Relaxed structures: HfRh on amorphous ZrO2

The learned potential PET-MAD made the oxide and the electrode by melting and quenching. DFT then relaxed the atoms toward forces of 0.1 eV/Å.

A periodic stack of oxide and electrode (Hf34O84Rh33Zr42), relaxed in r2SCAN:
193
Lattice="10.5 0 0 0 10.5 0 0 0 26.4319" pbc="T T T"
O 3.261 7.215 0.045
Zr 4.89 5.916 0.064
O 8.796 0.951 0.171
O 6.882 5.314 0.198
Zr 4.314 9.24 0.17
Zr 3.477 2.313 0.354
Zr 1.222 6.256 0.453
Zr 9.512 9.473 0.947
Zr 10.268 2.451 1.034
O 8.136 7.784 1.118
O 3.37 0.291 1.181
O 0.584 4.413 1.218
O 0.454 0.474 1.437
Zr 6.901 1.188 1.423
O 5.332 2.704 1.44
O 0.361 7.897 1.402
O 8.102 2.892 1.752
O 5.234 8.376 1.751
O 4.975 5.568 2.033
O 2.729 2.928 2.095
O 7.92 10.02 2.138
Zr 6.93 4.55 2.155
O 2.172 6.086 2.309
O 2.638 8.668 2.658
Zr 1.963 0.046 2.813
Zr 7.138 8.132 2.899
O 0.07 2.637 3.128
Zr 3.934 7.114 3.082
Zr 1.464 4.272 3.174
O 7.7 6.02 3.176
O 5.957 1.032 3.273
Zr 4.447 2.627 3.422
Zr 0.898 7.638 3.536
O 0.283 9.674 3.643
O 0.05 5.75 3.726
O 6.08 3.884 3.951
O 8.999 7.949 3.969
O 2.868 1.347 4.055
O 3.332 4.279 4.216
O 5.538 7.515 4.198
O 8.511 1.036 4.685
O 2.634 6.972 4.686
O 7.192 9.346 4.708
Zr 9.058 6.148 5.033
Zr 9.852 2.556 5.052
O 0.985 3.832 5.249
O 8.55 4.105 5.189
O 2.423 9.59 5.206
Zr 9.345 9.677 5.22
Zr 6.522 0.789 5.309
O 4.893 2.11 5.395
O 0.256 7.743 5.636
Zr 6.449 4.115 5.945
Zr 3.287 0.693 6.028
O 7.113 6.154 5.962
O 0.176 0.979 6.091
Zr 6.289 8.05 6.119
Zr 2.729 4.348 6.15
O 5.028 10.128 6.28
Zr 2.196 8.11 6.516
O 7.019 2.309 6.726
O 4.703 4.833 6.776
O 2.928 2.553 7.022
O 4.446 7.699 7.025
O 2.118 5.996 7.241
Rh 7.698 9.639 7.801
Rh 8.127 6.306 7.922
Rh 10.161 8.581 7.932
Hf 0.025 0.78 8.1
Hf 4.133 6.118 8.407
Hf 4.898 9.358 8.414
Rh 9.109 3.792 8.515
Hf 0.378 6.087 8.5
Hf 7.371 1.682 8.636
Rh 2.361 10.047 8.576
Hf 3.248 2.196 8.987
Rh 1.247 3.735 9.543
Hf 6.915 4.674 9.938
Hf 8.112 8.073 9.867
Rh 2.823 7.638 10.061
Rh 5.701 7.157 10.281
Rh 8.939 0.3 10.373
Hf 0.538 8.793 10.395
Rh 5.435 2.337 10.456
Rh 1.151 0.97 10.653
Rh 3.93 4.799 10.672
Rh 6.152 10.022 10.662
Hf 9.679 2.874 10.776
Rh 9.418 5.936 10.878
Hf 3.521 10.2 11.08
Hf 1.408 5.671 11.337
Hf 2.483 2.717 11.921
Hf 7.378 1.344 12.3
Hf 4 7.041 12.319
Rh 7.911 3.995 12.453
Hf 7.194 6.527 12.506
Rh 8.355 9.28 12.519
Rh 1.939 8.808 12.812
Rh 4.742 1.137 12.906
Hf 5.243 3.912 12.893
Hf 0.196 0.439 13.155
Hf 10.09 7.555 13.334
Rh 2.698 4.995 13.494
Hf 5.876 9.231 13.457
Hf 0.12 3.739 13.974
Rh 2.538 2.433 14.412
Rh 5.353 6.488 14.38
Rh 8.383 2.13 14.648
Rh 7.92 7.425 14.889
Hf 3.063 10.33 14.875
Hf 2.33 7.056 15.038
Hf 5.795 1.645 15.207
Hf 7.374 4.727 15.225
Hf 8.478 10.019 15.266
Rh 0.583 9.262 15.386
Rh 4.461 4.264 15.677
Rh 10.376 6.394 15.699
Rh 0.372 1.533 15.9
Rh 5.789 8.84 16.036
Hf 1.896 4.042 16.448
Rh 9.799 4.009 16.462
Rh 3.556 1.881 16.878
Rh 3.044 8.696 16.997
Hf 4.933 6.481 17.139
Hf 8.609 1.995 17.447
Rh 7.652 5.253 17.631
Hf 0.637 7.733 17.682
Hf 7.816 7.932 17.689
Hf 5.686 3.368 17.831
Rh 9.587 9.912 17.795
Hf 4.962 10.476 17.765
Hf 1.601 0.326 17.864
O 4.556 6.399 19.2
O 8.582 1.988 19.481
O 7.237 7.881 19.597
O 5.544 3.862 19.737
O 0.368 7.483 19.762
O 5.406 10.383 19.768
O 1.494 0.216 19.947
Zr 7.46 0.215 19.943
Zr 6.553 6.017 20.051
O 1.891 5.25 20.255
O 8.464 5.211 20.386
Zr 0.008 9.428 20.354
O 3.325 2.12 20.642
Zr 10.414 5.691 20.625
Zr 3.504 10.489 20.789
O 10.463 3.513 20.852
Zr 3.503 6.527 20.901
Zr 8.391 3.252 21.095
Zr 1.947 3.401 21.24
O 3.01 8.507 21.209
O 6.953 1.783 21.288
O 8.768 9.951 21.327
Zr 5.149 2.782 21.456
O 5.409 6.876 21.637
O 6.651 4.312 21.948
O 3.637 4.549 21.861
O 4.85 0.707 22.23
O 0.092 5.682 22.539
O 0.246 8.623 22.515
O 2.274 0.128 22.593
O 8.7 3.22 23.186
O 3.165 6.81 23.197
O 1.86 3.124 23.265
Zr 2.155 8.692 23.271
Zr 8.951 9.369 23.373
O 4.944 2.989 23.485
Zr 5.446 7.586 23.582
O 7.451 7.973 23.569
O 7.464 0.245 23.798
O 10.161 0.619 23.89
Zr 3.203 4.726 23.939
Zr 6.71 4.158 23.954
Zr 5.454 0.89 24.141
O 8.125 5.56 24.248
O 4.476 9.246 24.185
Zr 10.081 4.862 24.348
O 5.204 5.592 24.259
Zr 1.67 1.058 24.364
Zr 8.655 1.724 24.692
O 3.652 1.256 25.014
O 1.551 5.342 24.956
O 1.816 9.612 24.991
O 6.758 2.432 25.086
O 9.162 8.881 25.417
O 9.689 3.267 25.588
Zr 7.987 7.114 25.671
O 5.865 7.607 25.681
O 9.902 6.258 25.834
O 3.81 4.22 25.899
O 1.498 2.143 26.125
O 5.802 0.146 26.335

A periodic stack of oxide and electrode (Hf34O84Rh33Zr42), relaxed in r2SCAN:
193
Lattice="10.5 0 0 0 10.5 0 0 0 25.7073" pbc="T T T"
O 5.946 9.732 0.045
Zr 7.33 5.458 0.089
Zr 2.337 2.773 0.243
Zr 7.335 0.79 0.386
O 3.242 0.896 0.668
Zr 9.787 3.109 0.655
Zr 9.466 8.708 0.996
O 1.081 4.212 1.273
O 0.519 6.959 1.268
O 0.601 1.756 1.407
O 3.309 6.223 1.487
O 9.032 4.939 1.651
Zr 2.367 8.183 1.707
O 8.16 2.543 1.808
O 8.661 0.004 1.903
O 6.227 4.903 1.895
O 0.735 9.435 1.884
O 6.079 1.047 2.089
O 3.667 3.079 2.074
O 8.405 7.65 2.316
O 3.813 9.489 2.503
Zr 4.074 1.075 2.585
Zr 0.363 5.461 2.73
Zr 4.109 4.902 2.806
Zr 0.433 0.568 3.032
Zr 7.717 4.151 3.094
O 2.261 1.178 3.539
Zr 7.553 0.682 3.581
O 2.544 7.622 3.603
O 6.369 9.373 3.655
O 4.946 6.577 3.891
O 2.168 5.037 3.965
O 9.453 1.595 4.056
Zr 7.672 7.941 4.095
O 6.886 2.661 4.169
O 9.644 4.294 4.172
Zr 4.526 8.564 4.229
O 0.051 6.789 4.279
O 8.853 9.635 4.318
O 7.491 5.77 4.571
O 4.554 0.679 4.676
O 4.487 3.977 4.713
O 0.909 10.096 4.921
Zr 1.897 6.913 5.343
Zr 9.912 2.745 5.618
Zr 2.647 0.37 5.701
O 1.326 2.344 5.689
O 3.192 8.843 5.682
Zr 5.637 2.223 5.777
Zr 2.641 3.89 5.817
Zr 5.634 5.779 5.793
O 5.993 7.839 5.84
O 7.127 0.833 5.939
Zr 9.312 5.917 5.91
O 8.561 7.85 6.021
Zr 9.906 9.502 6.082
O 0.809 5.047 6.349
O 3.477 5.808 6.49
O 0.546 7.777 6.586
O 3.746 2.279 6.657
O 6.161 3.986 6.688
O 9.654 1.019 6.853
O 8.934 4.042 6.901
Hf 7.153 7.836 7.64
Hf 7.713 0.705 7.898
Rh 2.423 10.28 8.329
Hf 7.198 4.296 8.391
Hf 0.037 4.739 8.357
Hf 3.637 5.403 8.624
Hf 0.684 8.089 8.584
Hf 0.269 0.907 8.672
Hf 3.773 2.158 8.767
Rh 9.004 9.241 9.281
Rh 6.104 9.657 9.331
Rh 5.91 6.561 9.5
Rh 1.47 3.159 9.599
Rh 8.862 6.356 9.569
Rh 6.347 1.807 9.713
Rh 9.046 2.72 9.689
Hf 3.752 8.438 9.66
Rh 1.583 6.267 10.026
Rh 5.055 4.056 10.456
Rh 4.043 0.401 10.594
Rh 1.252 9.495 10.705
Hf 8.816 0.497 11.255
Hf 7.043 8.312 11.283
Hf 2.602 4.407 11.566
Hf 1.612 1.368 11.676
Hf 10.078 7.447 11.713
Hf 7.395 5.354 11.844
Hf 4.568 6.536 11.799
Hf 10.029 3.805 11.873
Rh 7.409 2.76 11.981
Rh 6.355 0.056 12.199
Rh 2.174 7.271 12.471
Hf 4.717 2.105 12.66
Hf 3.654 9.485 12.666
Rh 0.737 9.818 13.311
Rh 9.874 1.677 13.357
Rh 5.371 4.594 13.372
Rh 2.216 3.084 13.705
Rh 0.442 5.397 13.721
Rh 8.449 4.229 14.138
Rh 8.207 6.984 14.063
Hf 8.466 9.532 14.052
Hf 5.724 7.845 14.403
Hf 7.359 1.87 14.576
Hf 3.114 5.628 14.567
Hf 0.466 7.695 14.646
Rh 5.038 0.187 14.683
Hf 2.432 0.821 15.008
Rh 2.944 8.514 15.076
Hf 0.102 3.086 15.438
Rh 4.398 2.921 15.501
Rh 10.007 0.463 15.844
Hf 6.238 4.823 15.835
Hf 9.292 5.685 16.431
Rh 7.28 10.192 16.383
Rh 4.553 6.845 16.624
Rh 9.385 8.338 16.632
Rh 1.66 6.422 16.68
Rh 8.155 3.108 16.858
Hf 4.513 9.542 16.959
Hf 1.236 9.355 17.167
Hf 7.002 7.714 17.286
Hf 3.013 4.08 17.35
Rh 1.839 1.489 17.502
Hf 5.823 1.876 17.5
Rh 0.451 4.103 17.754
Hf 9.759 1.528 18.318
O 4.841 0.312 18.586
O 3.683 4.997 19.052
O 1.193 8.514 19.054
Zr 2.613 6.911 19.163
O 5.627 2.769 19.291
O 7.516 7.983 19.337
Zr 9.693 8.228 19.376
O 9.46 10.305 19.406
O 3.733 8.684 19.629
Zr 2.913 0.349 19.747
Zr 5.964 9.377 19.713
O 9.379 2.299 20.231
O 9.322 6.353 20.195
Zr 10.299 4.513 20.26
O 7.097 0.577 20.468
Zr 4.337 3.768 20.522
O 1.581 5.53 20.458
Zr 7.318 2.953 20.608
O 2.993 2.179 20.725
O 6.184 4.831 20.77
Zr 7.387 6.415 21.125
O 5.724 7.771 21.072
O 4.636 10.387 21.221
O 1.656 0.1 21.335
Zr 9.088 0.331 21.375
O 9.892 8.932 21.493
O 8.586 4.346 21.628
O 2.167 7.684 21.586
O 5.569 2.563 21.919
Zr 4.017 8.483 21.971
O 0.705 3.703 22.115
Zr 6.168 0.569 22.446
Zr 1.823 1.915 22.441
O 7.927 1.939 22.383
O 3.534 4.162 22.419
Zr 2.105 5.738 22.487
O 7.739 9.842 22.738
O 10.386 1.208 22.756
Zr 0.887 8.785 22.82
O 0.274 6.671 22.914
O 7.547 6.965 22.952
O 3.901 6.712 23.161
Zr 9.411 3.054 23.284
O 5.339 9.281 23.409
O 2.765 9.545 23.433
Zr 4.931 3.223 23.827
O 3.202 1.81 23.959
Zr 7.119 8.452 24.291
O 5.741 1.365 24.393
O 6.52 4.206 24.502
O 1.939 5.752 24.59
O 0.761 2.83 24.657
O 9.283 4.645 24.77
O 0.286 8.46 24.772
Zr 0.029 6.38 24.879
Zr 4.099 10.202 24.921
O 8.637 2.056 25
Zr 3.906 6.335 25.185
O 3.842 4.154 25.299
O 5.918 6.818 25.305
O 8.412 9.716 25.269
O 8.555 7.134 25.446
O 3.403 8.332 25.668

A periodic stack of oxide and electrode (Hf34O84Rh33Zr42), relaxed in r2SCAN:
193
Lattice="10.5 0 0 0 10.5 0 0 0 25.419" pbc="T T T"
O 2.739 2.478 0.071
Zr 7.396 2.652 0.179
Zr 4.055 4.355 0.205
Zr 7.291 9.812 0.309
O 9.219 3.703 0.405
O 5.579 5.734 0.533
O 1.162 8.265 0.718
O 2.48 5.419 0.784
O 8.345 1.041 0.894
O 0.656 1.074 0.935
O 9.483 9.396 1.081
O 5.746 0.6 1.287
O 3.178 0.111 1.402
O 8.046 6.271 1.569
O 1.004 3.441 1.786
O 0.109 5.912 1.757
O 4.544 8.412 1.803
O 7.057 3.446 2.036
Zr 6.01 7.019 2.071
O 7.028 8.829 2.073
Zr 9.656 7.655 2.158
Zr 2.504 8.812 2.166
Zr 2.263 1.801 2.267
O 3.77 3.646 2.313
Zr 9.688 0.726 2.426
Zr 9.158 4.359 2.524
Zr 1.994 4.913 2.87
O 2.762 6.813 2.893
Zr 5.263 10.021 3.098
Zr 5.528 2.693 3.213
O 1.189 0.198 3.264
O 9.561 2.486 3.303
O 0.848 8.22 3.37
O 3.984 1.255 3.522
O 6.516 1.049 3.85
O 5.625 6.589 3.905
O 9.033 7.591 4.037
O 3.438 9.336 4.008
O 8.979 10.242 4.009
O 0.164 4.76 4.089
O 1.842 2.513 4.227
O 8.081 4.901 4.196
O 6.199 9.234 4.837
O 2.813 5.251 4.878
Zr 2.445 7.302 4.855
O 5.487 3.5 4.957
Zr 10.44 9.181 4.987
Zr 2.532 0.658 5.187
Zr 10.465 2.877 5.363
Zr 9.401 6.053 5.378
Zr 7.512 0.235 5.541
O 8.253 2.175 5.535
O 0.58 7.106 5.745
Zr 5.86 7.372 5.72
O 0.378 0.806 5.804
O 1.827 9.219 5.866
Zr 7.23 3.818 6.143
Zr 3.703 3.931 6.222
O 3.887 7.629 6.207
O 3.859 1.813 6.281
O 9.272 4.327 6.475
O 5.487 5.43 6.54
O 7.801 6.93 6.492
O 1.561 3.468 6.611
O 9.128 9.366 6.574
Hf 2.762 8.669 7.72
Hf 10.176 0.295 7.839
Hf 8.009 8.223 8.123
Rh 6.997 0.353 8.177
Hf 4.475 1.296 8.184
Rh 9.184 2.613 8.205
Hf 1.334 3.073 8.566
Rh 6.519 3.133 8.619
Hf 5.429 5.779 8.569
Rh 5.246 8.7 8.616
Rh 2.141 0.448 8.813
Rh 3.704 3.954 9.087
Rh 0.249 5.726 9.25
Rh 0.923 8.456 9.505
Rh 3.183 6.818 9.714
Hf 8.342 4.764 9.868
Rh 8.84 9.606 10.205
Hf 8.068 1.647 10.321
Rh 7.008 6.954 10.379
Hf 6.269 9.608 10.687
Rh 10.235 3.176 10.848
Hf 0.503 0.361 10.852
Rh 2.778 1.974 11.003
Hf 5.504 3.529 10.984
Hf 3.146 9.321 10.954
Hf 1.865 5.027 11.101
Hf 9.649 7.205 11.186
Hf 4.625 6.547 11.837
Rh 1.61 7.536 12.366
Rh 7.775 8.454 12.739
Rh 9.346 0.937 12.751
Rh 3.715 3.925 12.777
Rh 7.241 5.707 12.822
Rh 10.346 5.289 12.961
Rh 4.995 9.313 12.977
Rh 1.799 0.076 13.104
Hf 4.193 1.3 13.129
Hf 1.077 2.71 13.071
Hf 8.377 3.403 13.062
Hf 10.083 9.024 13.847
Hf 7.082 0.306 14.078
Hf 2.938 8.541 14.323
Hf 2.43 5.348 14.371
Hf 5.628 4.301 14.56
Hf 5.93 7.428 14.578
Rh 2.644 2.083 15.031
Hf 8.55 6.005 15.163
Rh 10.441 3.98 15.347
Hf 9.799 1.316 15.382
Rh 0.766 7.148 15.417
Rh 7.868 8.815 15.618
Rh 7.409 2.563 15.665
Rh 1.356 10.196 15.857
Rh 4.054 6.678 16.176
Rh 4.964 9.447 16.193
Hf 4.911 1.622 16.467
Rh 3.683 4.084 16.588
Rh 6.377 5.058 16.947
Hf 9.925 8.722 17.168
Hf 1.323 5.268 17.259
Hf 7.421 0.161 17.447
Hf 2.514 8.456 17.408
Hf 1.653 2.171 17.491
Hf 9.12 3.541 17.632
Rh 9.294 6.174 17.734
Hf 6.61 7.478 17.817
Rh 9.846 0.899 17.955
O 5.628 1.296 18.428
O 2.202 6.737 18.517
Zr 4.755 9.805 18.989
O 5.738 4.531 19.1
O 6.83 9.424 19.062
O 2.713 9.615 19.061
Zr 4.043 5.63 19.183
O 0.215 8.574 19.285
O 4.879 7.648 19.382
O 2.163 1.786 19.525
O 8.471 3.575 19.563
Zr 6.522 2.766 19.768
O 7.184 6.964 19.977
Zr 8.561 8.743 19.993
Zr 0.82 10.457 19.953
Zr 0.68 6.638 20.05
Zr 0.705 3.382 20.232
O 2.22 4.969 20.2
Zr 8.328 5.357 20.724
O 4.729 0.233 20.787
O 4.837 2.871 21.036
O 10.344 1.774 21.091
O 7.267 1.185 21.19
O 10.287 4.957 21.159
O 9.441 7.246 21.244
Zr 3.221 1.627 21.371
O 4.429 5.809 21.366
O 9.671 9.862 21.373
O 1.944 7.189 21.513
Zr 5.798 7.263 21.511
O 7.057 3.961 21.553
O 2.082 10.368 21.64
O 2.112 3.197 21.944
O 7.247 8.941 21.865
Zr 2.655 5.215 22.338
Zr 9.014 1.04 22.376
O 4.584 8.655 22.373
Zr 5.94 10.473 22.387
O 7.358 6.427 22.666
Zr 2.558 8.694 22.818
Zr 5.764 3.203 22.926
O 4.44 1.411 23.112
Zr 8.919 8.067 23.084
O 7.224 1.633 23.646
O 4.162 4.387 23.575
O 0.491 8.439 23.588
O 10.469 1.525 23.909
O 2.695 6.821 23.861
O 1.154 4.622 24.013
O 8.887 9.985 23.952
O 7.099 4.197 24.206
O 9.552 6.481 24.421
O 5.682 10.037 24.413
O 2.449 10.095 24.355
O 7.42 7.973 24.764
Zr 7.645 5.952 24.903
Zr 0.365 10.089 24.893
Zr 1.087 6.478 25.025
Zr 0.676 3.005 25.133
Zr 4.21 0.801 25.18
O 5.312 2.687 25.256

A periodic stack of oxide and electrode (Hf34O84Rh33Zr42), relaxed in r2SCAN:
193
Lattice="10.5 0 0 0 10.5 0 0 0 25.7621" pbc="T T T"
O 7.548 0.054 0.241
O 5.576 3.857 0.218
Zr 7.258 5.245 0.16
O 8.138 3.062 0.262
Zr 6.66 8.72 0.328
Zr 6.298 1.735 0.428
Zr 3.674 5.993 0.635
O 9.949 1.395 1.148
O 7.896 7.317 1.293
O 3.264 7.962 1.312
O 0.048 3.9 1.39
O 2.131 0.019 1.498
O 9.917 9.218 1.479
O 4.785 1.585 1.902
O 2.848 4.4 1.882
O 0.017 6.686 1.924
O 5.634 9.212 2.097
O 7.552 4.613 2.162
O 4.999 6.311 2.211
O 7.248 1.69 2.289
Zr 8.873 2.957 2.357
Zr 0.516 0.28 2.584
Zr 1.04 5.147 2.753
Zr 3.524 2.687 3.037
Zr 9.126 7.844 2.953
Zr 4.093 8.051 3.224
Zr 5.987 0.502 3.451
O 1.762 1.746 3.501
Zr 6.243 5.324 3.513
O 2.471 6.615 3.691
O 9.664 1.537 3.774
O 9.972 4.146 3.819
O 4.684 4.113 3.969
O 7.834 9.343 3.96
O 10.466 9.339 4.014
O 7.658 6.741 4.054
O 4.554 1.568 4.512
O 2.024 4.103 4.528
O 10.213 6.688 4.546
O 5.216 9.413 4.557
O 5.051 6.753 4.723
O 2.778 9.073 4.701
O 7.19 1.289 5.001
Zr 0.553 2.684 5.025
O 7.181 4.264 5.099
Zr 8.937 0.073 5.254
Zr 3.412 5.425 5.264
Zr 1.123 8.038 5.286
Zr 6.668 8.132 5.36
Zr 8.886 5.383 5.648
O 0.247 0.859 5.957
Zr 5.971 2.72 6.014
O 9.717 3.575 6.277
Zr 3.951 9.939 6.351
O 2.294 6.617 6.451
O 4.366 4.185 6.592
O 7.785 6.911 6.574
O 7.644 9.585 6.662
O 5.152 8.37 6.838
O 5.334 0.823 6.941
Hf 8.867 8.178 7.831
Hf 0.632 0.234 7.855
Hf 6.922 0.286 8.279
Hf 9.779 3.22 8.274
Hf 1.625 7.15 8.331
Rh 7.069 3.079 8.398
Rh 1.883 2.637 8.522
Hf 4.699 4.402 8.581
Rh 9.933 5.744 8.589
Rh 7.049 5.87 8.648
Hf 5.015 7.641 8.702
Rh 2.745 9.58 8.792
Rh 4.55 1.513 8.968
Rh 8.957 1.213 9.726
Rh 10.324 9.207 9.82
Rh 7.073 8.558 9.958
Rh 3.318 6.221 10.22
Hf 1.298 4.536 10.373
Hf 2.135 1.245 10.61
Rh 8.541 4.26 10.69
Hf 4.878 10.102 10.663
Hf 6.459 2.414 10.826
Hf 9.435 6.964 10.768
Rh 3.866 3.449 10.919
Hf 6.238 5.858 11.029
Hf 2.044 8.41 11.275
Hf 8.184 10.15 11.734
Hf 9.828 2.396 12.039
Rh 4.853 7.824 12.229
Rh 0.446 10.476 12.3
Rh 0.976 6.374 12.559
Rh 7.677 7.732 12.652
Rh 3.193 10.286 12.782
Rh 1.407 3.488 12.942
Hf 3.434 5.416 12.894
Rh 6.077 4.07 12.992
Rh 5.889 0.007 13.05
Hf 4.067 2.243 13.172
Hf 8.815 5.248 13.225
Hf 10.276 8.428 13.912
Hf 7.111 1.996 14.211
Hf 5.964 6.531 14.292
Rh 9.286 0.686 14.385
Hf 3.118 8.224 14.41
Hf 1.548 0.912 14.592
Hf 7.366 9.302 15.015
Hf 1 5.781 15.142
Rh 8.563 6.961 15.3
Rh 4.481 0.833 15.385
Hf 9.904 3.029 15.511
Rh 7.633 4.372 15.461
Rh 2.366 3.442 15.636
Hf 5.082 3.582 15.82
Rh 3.747 5.901 15.856
Rh 4.979 8.505 16.179
Rh 2.242 9.809 16.431
Rh 0.293 7.892 16.716
Hf 9.996 10.335 16.973
Hf 6.104 6.469 17.429
Rh 7.829 8.687 17.414
Hf 5.945 0.253 17.48
Hf 2.886 1.633 17.504
Rh 1.407 5.29 17.573
Hf 9.243 5.776 17.597
Rh 0.55 2.698 17.719
Hf 2.792 7.593 17.657
Rh 4.117 4.031 18.082
O 7.304 1.537 18.331
O 7.564 5.183 18.713
Zr 6.695 3.347 19.144
O 9.854 10.217 19.098
O 5.745 6.826 19.378
O 5.486 10.323 19.417
O 2.764 1.121 19.514
O 3.371 7.922 19.582
O 10.302 3.019 19.667
Zr 7.622 0.162 19.939
O 9.567 6.426 19.874
Zr 10.25 8.412 19.988
Zr 0.55 1.16 20.109
Zr 0.485 4.819 20.14
O 5.037 4.159 20.221
Zr 3.72 9.853 20.349
Zr 4.005 6.099 20.416
O 2.466 4.64 20.454
Zr 7.42 6.487 20.518
O 8.144 8.616 20.535
Zr 3.497 2.795 20.671
O 6.938 2.136 20.769
O 1.64 9.579 20.883
O 9.254 0.909 21.148
O 7.993 4.63 21.263
O 1.599 2.101 21.635
O 4.201 1.137 21.752
O 5.501 6.31 21.823
O 6.879 10.419 22.007
O 10.238 8.67 22.075
O 4.314 9.006 22.128
O 0.315 5.003 22.186
O 2.817 6.799 22.165
Zr 8.027 1.828 22.51
O 8.018 6.945 22.516
O 3.488 3.65 22.641
Zr 8.266 8.978 22.767
Zr 1.739 8.601 22.879
Zr 8.879 5.167 22.969
Zr 5.09 0.132 23.326
Zr 2.253 1.95 23.548
O 9.194 3.15 23.487
Zr 4.919 7.282 23.467
Zr 1.938 5.452 23.587
O 8.828 0.293 23.66
O 0.622 6.974 23.717
O 2.736 10.384 23.719
O 6.408 1.855 23.904
Zr 5.099 3.676 23.946
O 6.907 4.731 23.927
O 6.3 8.796 23.878
O 1.419 3.671 24.427
O 3.963 5.418 24.383
O 3.258 7.948 24.421
O 0.575 1.304 24.645
O 4.035 2.017 24.577
O 8.832 8.458 24.807
O 0.919 9.079 25.037
O 9.208 5.515 25.119
Zr 10.188 3.021 25.332
O 4.926 10.222 25.433
Zr 9.699 10.337 25.417
O 5.773 6.816 25.46
O 1.73 6.049 25.743
Zr 10.402 7.245 25.658
Zr 2.969 9.571 25.75
